Relaxed surfaces of NbVO5 (Cc)

Miller indices refer to the conventional cell with roughly a = 7.8 Å, b = 8.0 Å, c = 7.7 Å, beta = 120.0°. A slab's termination, or an adsorbate's site, needn't be the most stable one. Unless it was free, the lattice is the bulk crystal's, which may come from another functional.

A (11-1) slab (6 Nb, 30 O and 6 V atoms), relaxed in r2SCAN with the first 24 atoms held:
42
Lattice="5.4971 0 0 2.7017 7.1905 0 0 0 32.2637" pbc="T T F"
O 1.232 3.233 12.24
O 0.28 0.684 12.338
O 3.998 2.819 12.515
O 5.371 6.406 12.495
V 5.539 2.256 12.969
V 5.604 6.335 14.179
O 7.17 5.793 14.593
O 5.743 2.227 14.664
O 2.603 0.68 14.851
O 4.439 5.29 14.869
O 2.516 3.362 15.793
Nb 2.84 5.091 16.052
Nb 1.356 1.546 16.177
O 0.47 0.028 16.447
O 6.801 5.272 17.345
O 5.849 2.723 17.443
O 2.742 1.254 17.599
O 4.07 4.857 17.62
V 5.611 4.295 18.073
V 2.974 1.183 19.283
O 4.54 0.641 19.697
O 5.815 4.265 19.769
O 1.809 0.138 19.973
O 2.675 2.719 19.955
O 5.327 4.305 7.46
V 5.458 4.36 9.024
O 1.581 3.885 9.516
O 5.038 6 9.622
O 4.305 3.25 9.771
O 2.225 1.384 10.584
Nb 2.721 3.12 10.857
Nb 4.116 6.708 11.132
O 3.035 5.292 11.292
O 2.685 5.296 20.982
Nb 6.872 3.662 21.204
Nb 2.953 7.089 21.251
O 6.207 2.05 21.598
O 4.239 0.156 22.42
O 6.175 4.634 22.675
O 4.177 6.79 22.707
V 5.778 6.306 23.228
O 5.918 6.424 24.789

A (010) slab (6 Nb, 30 O and 6 V atoms), relaxed in r2SCAN:
42
Lattice="7.8247 0 0 3.7961 6.6778 0 0 0 26.473" pbc="T T F"
O 7.066 0.869 7.081
O 7.974 4.515 7.358
O 5.52 5.857 7.369
Nb 0.616 0.573 8.032
V 6.837 5.053 8.308
O 1.361 2.147 8.953
O 6.229 3.771 9.35
O 7.458 6.283 9.396
O 0.176 0.194 9.892
V 0.99 1.597 10.574
O 5.077 1.646 10.828
Nb 5.809 3.238 11.169
O 4.158 4.282 11.26
O 9.481 5.606 11.295
Nb 7.745 6.507 11.315
O 2.381 1.181 11.411
O 7.745 2.585 11.412
O 6.757 5.099 11.789
V 2.956 5.01 12.256
O 4.361 0.476 13.195
O 5.611 2.875 13.221
O 2.347 3.815 13.278
O 3.597 6.214 13.252
V 4.97 1.671 14.217
O 8.771 1.76 14.684
O 8.191 4.52 15.062
O 5.73 5.924 15.061
O 6.173 0.944 15.213
O 3.671 2.267 15.178
Nb 1.935 3.168 15.158
Nb 3.794 6.577 15.304
O 3.063 4.985 15.644
V 6.801 4.936 15.899
O 5.987 3.533 16.581
O 0.419 0.432 17.123
O 9.472 2.944 17.077
O 7.171 5.486 17.52
V 1.027 1.715 18.165
Nb 6.426 3.912 18.441
O 2.163 1.176 19.115
O 7.535 2.518 19.104
O 5.051 4.208 19.392

A (22-1) slab (8 Nb, 40 O and 8 V atoms), relaxed in r2SCAN with the first 24 atoms held:
56
Lattice="5.4971 0 0 -0.1655 13.3566 0 0 0 28.9283" pbc="T T F"
O 1.601 4.54 11.843
O 2.444 1.835 12.023
Nb 2.768 3.334 12.923
O 5.233 6.362 12.875
O 2.504 12.553 12.886
O 0.28 0.613 13.303
O 2.876 7.862 13.294
O 3.1 5.148 14.101
O 1.232 3.006 14.186
O 3.998 2.518 14.283
Nb 3.985 6.654 14.432
V 2.737 11.844 14.415
V 0.042 1.825 14.487
O 4.303 11.185 14.591
O 1.571 10.614 14.654
O 5.146 8.479 14.771
O 5.371 5.841 15.634
O 2.438 13.006 15.623
Nb -0.027 9.978 15.671
O 0.246 1.15 16.042
O 2.982 7.258 16.051
O 0.304 11.793 16.849
O 3.933 9.651 16.935
O 1.203 9.163 17.031
O 2.429 12.591 7.428
O 3.496 6.605 7.824
V 2.519 12.09 8.913
O 4.999 8.771 9.215
O 1.346 10.807 9.241
Nb 4.088 7.118 9.331
O 4.114 11.449 9.266
O 2.198 0.02 10.053
O 5.272 5.804 10.107
Nb 5.319 10.34 10.282
O 2.642 7.428 10.56
O 0.119 12.006 11.411
O 3.725 9.779 11.49
O 0.971 9.359 11.643
V 0.029 5.183 11.715
Nb 1.446 0.003 11.811
V 2.522 8.642 11.841
O 4.388 3.921 11.922
V 0.241 4.961 17.115
Nb 1.203 0.016 17.235
O 1.813 4.105 17.179
O 4.481 3.715 17.29
V 2.748 8.445 17.329
O 2.772 1.264 17.618
Nb 2.971 2.978 18.252
O 0.131 5.95 18.33
O 0.419 0.461 18.849
O 2.901 7.841 18.786
O 1.535 2.97 19.585
O 4.188 2.648 19.743
V 0.239 1.894 20.017
O 0.377 1.419 21.507
